Relaxed structures: Pm-3m TlCl(100) on P63mc ZnO(11-20)

2 cells of TlCl(100) on 1 of ZnO(11-20), with [01-1] along [0001]; the film is strained by +4.3% and −3.1% in the plane and +0.3% along its normal. The learned potential PET-MAD placed the film on the substrate, for up to three pairs of terminations. DFT then relaxed up to 6 Å on each side of the interface, with the rest of the substrate held and the rest of the film rigid, and the same atoms of each slab alone.

The interface (10 Cl, 28 O, 10 Tl and 28 Zn atoms), relaxed in r2SCAN+rVV10:
76
Lattice="5.2019 0 0 0 5.5981 0 0 0 56" pbc="T T F"
O 3.242 0.98 7.463
O 0.642 4.628 7.466
Zn 5.065 0.711 7.709
Zn 2.465 4.895 7.711
Zn 2.601 1.911 9.034
Zn 0 3.692 9.032
O 0.631 1.843 9.085
O 3.232 3.761 9.084
O 3.218 0.95 10.681
Zn 5.193 0.916 10.715
O 0.618 4.651 10.682
Zn 2.592 4.683 10.716
O 0.627 1.866 12.304
Zn 2.603 1.866 12.304
Zn 0.002 3.732 12.304
O 3.228 3.732 12.304
Zn 0.002 0.933 13.92
O 3.228 0.933 13.92
O 0.627 4.665 13.92
Zn 2.603 4.665 13.92
O 0.627 1.866 15.536
Zn 2.603 1.866 15.536
Zn 0.002 3.732 15.536
O 3.228 3.732 15.536
Zn 0.002 0.933 17.152
O 3.228 0.933 17.152
O 0.627 4.665 17.152
Zn 2.603 4.665 17.152
O 0.627 1.866 18.768
Zn 2.603 1.866 18.768
Zn 0.002 3.732 18.768
O 3.228 3.732 18.768
Zn 0.002 0.933 20.384
O 3.228 0.933 20.384
O 0.627 4.665 20.384
Zn 2.603 4.665 20.384
O 0.627 1.866 22
Zn 2.603 1.866 22
Zn 0.002 3.732 22
O 3.228 3.732 22
O 3.224 0.94 23.62
Zn 5.199 0.937 23.618
O 0.627 4.671 23.607
Zn 2.6 4.675 23.603
O 0.616 1.853 25.239
Zn 2.592 1.871 25.237
O 3.224 3.735 25.207
Zn 5.197 3.717 25.194
O 0.625 4.651 26.83
Zn 2.595 4.69 26.817
O 3.214 0.949 26.868
Zn 5.189 0.905 26.883
Zn 5.097 3.513 28.212
Zn 2.49 1.972 28.41
O 3.241 3.719 28.373
O 0.616 1.821 28.46
Tl 2.683 5.39 30.218
Cl 2.564 2.867 31.512
Cl 5.198 5.426 31.703
Tl 5.166 2.647 33.248
Tl 2.56 5.471 33.796
Cl 2.557 2.727 35.424
Cl 5.163 5.488 35.511
Tl 5.156 2.706 37.371
Tl 2.555 5.505 37.371
Cl 2.555 2.706 39.275
Cl 5.156 5.505 39.275
Tl 5.156 2.706 41.178
Tl 2.555 5.505 41.178
Cl 2.555 2.706 43.081
Cl 5.156 5.505 43.081
Tl 5.152 2.701 44.757
Tl 2.552 5.504 45.336
Cl 2.55 2.715 46.929
Cl 5.153 5.506 47.115
Tl 5.154 2.703 48.484

The strained slab of Pm-3m TlCl(100) alone (10 Cl and 10 Tl atoms), relaxed in r2SCAN+rVV10:
20
Lattice="5.2019 0 0 0 5.5981 0 0 0 32" pbc="T T F"
Tl 2.534 5.476 6.856
Cl 2.534 2.681 8.189
Cl 5.135 5.479 8.388
Tl 5.135 2.674 9.931
Tl 2.534 5.469 10.529
Cl 2.536 2.683 12.154
Cl 5.136 5.484 12.236
Tl 5.138 2.691 14.113
Tl 2.538 5.49 14.113
Cl 2.538 2.691 16.016
Cl 5.138 5.49 16.016
Tl 5.138 2.691 17.919
Tl 2.538 5.49 17.919
Cl 2.538 2.691 19.822
Cl 5.138 5.49 19.822
Tl 5.135 2.686 21.498
Tl 2.535 5.489 22.077
Cl 2.533 2.7 23.671
Cl 5.135 5.491 23.857
Tl 5.137 2.688 25.225
